Relaxed structures from a DFT study of the reaction C2H5* → C2H4* + H* on Al-terminated θ-CuAl2(001) precovered with 4.1 C2H5 per nm²

They can include metastable forms and reference structures, such as a clean host or a free molecule. Learned potentials proposed many of the starting structures, and made any amorphous part.

A slab (Al64C12Cu24H30), relaxed in rev-vdW-DF2 with the first 48 atoms held:
130
Lattice="12.0884 0 0 0 12.0884 0 0 0 25" pbc="T T F"
Al 3.979 0.957 6
Al 10.023 0.957 6
Al 0.957 2.065 6
Al 7.001 2.065 6
Al 5.088 3.979 6
Al 11.132 3.979 6
Al 2.065 5.088 6
Al 8.11 5.088 6
Al 3.979 7.001 6
Al 10.023 7.001 6
Al 0.957 8.11 6
Al 7.001 8.11 6
Al 5.088 10.023 6
Al 11.132 10.023 6
Al 2.065 11.132 6
Al 8.11 11.132 6
Cu 0 0 7.218
Cu 6.044 0 7.218
Cu 3.022 3.022 7.218
Cu 9.066 3.022 7.218
Cu 0 6.044 7.218
Cu 6.044 6.044 7.218
Cu 3.022 9.066 7.218
Cu 9.066 9.066 7.218
Al 2.065 0.957 8.435
Al 8.11 0.957 8.435
Al 5.088 2.065 8.435
Al 11.132 2.065 8.435
Al 0.957 3.979 8.435
Al 7.001 3.979 8.435
Al 3.979 5.088 8.435
Al 10.023 5.088 8.435
Al 2.065 7.001 8.435
Al 8.11 7.001 8.435
Al 5.088 8.11 8.435
Al 11.132 8.11 8.435
Al 0.957 10.023 8.435
Al 7.001 10.023 8.435
Al 3.979 11.132 8.435
Al 10.023 11.132 8.435
Cu 0 0 9.653
Cu 6.044 0 9.653
Cu 3.022 3.022 9.653
Cu 9.066 3.022 9.653
Cu 0 6.044 9.653
Cu 6.044 6.044 9.653
Cu 3.022 9.066 9.653
Cu 9.066 9.066 9.653
Al 2.122 5.134 10.735
Al 3.931 0.897 10.765
Al 9.987 0.941 10.763
Al 0.921 2.104 10.782
Al 11.088 4.027 10.846
Al 8.136 5.135 10.843
Al 0.951 8.111 10.811
Al 7.041 8.057 10.84
Al 5.126 9.96 10.753
Al 11.125 10.019 10.808
Al 8.111 11.136 10.795
Al 7.031 2.065 10.87
Al 5.085 4.017 10.883
Al 4.028 7.027 10.874
Al 10.011 7.006 10.882
Al 2.024 11.066 10.891
Cu 6.082 0.006 12.112
Cu 3.05 3.03 12.094
Cu 3.016 9.036 12.14
Cu 9.049 9.063 12.141
Cu 0.016 12.038 12.122
Cu 9.085 3.044 12.16
Cu 12.042 6.044 12.15
Cu 6.019 6.075 12.223
Al 2.128 0.931 13.049
Al 11.197 1.999 13.044
Al 5.106 2.058 13.027
Al 1.036 3.947 13.043
Al 6.964 3.938 13.041
Al 2.209 6.769 12.986
Al 11.319 8.323 13.018
Al 6.788 9.943 13.007
Al 3.988 11.139 13.046
Al 9.844 11.323 13.002
Al 7.945 1.153 13.547
Al 7.662 7.447 13.518
Al 1.15 10.175 13.55
Al 10.51 4.591 13.575
Al 4.135 4.841 13.585
Al 4.804 7.967 13.586
C 8.01 7.308 15.483
C 7.799 1.308 15.554
C 4.165 4.424 15.563
C 10.392 4.78 15.568
C 4.362 8.053 15.56
H 10.013 8.199 15.647
C 1.221 10.421 15.55
H 3.678 3.435 15.664
H 8.303 6.282 15.747
H 3.265 7.958 15.651
H 4.415 10.241 15.729
H 12.029 0.099 15.761
H 5.62 1.35 15.815
H 7.982 2.359 15.838
H 10.473 5.852 15.813
H 8.695 9.362 15.832
H 11.14 10.653 15.812
H 8.66 0.735 15.947
H 6.208 3.708 15.879
H 9.383 4.458 15.881
H 7.015 7.458 15.935
H 2.144 10.94 15.854
H 6.33 11.821 15.933
H 3.468 5.15 16.02
H 1.285 9.398 15.967
H 0.388 4.288 16.061
H 4.786 7.18 16.081
C 8.997 8.325 16.061
C 12.082 11.143 16.116
C 6.503 0.792 16.18
H 11.373 2.906 16.162
C 4.83 9.346 16.23
H 5.927 9.45 16.203
C 11.452 3.99 16.345
C 5.499 4.435 16.309
H 5.988 5.42 16.264
H 9.081 8.24 17.157
H 0 11.173 17.218
H 6.503 0.879 17.28
H 4.518 9.407 17.287
H 11.358 4.149 17.432
H 5.384 4.176 17.376
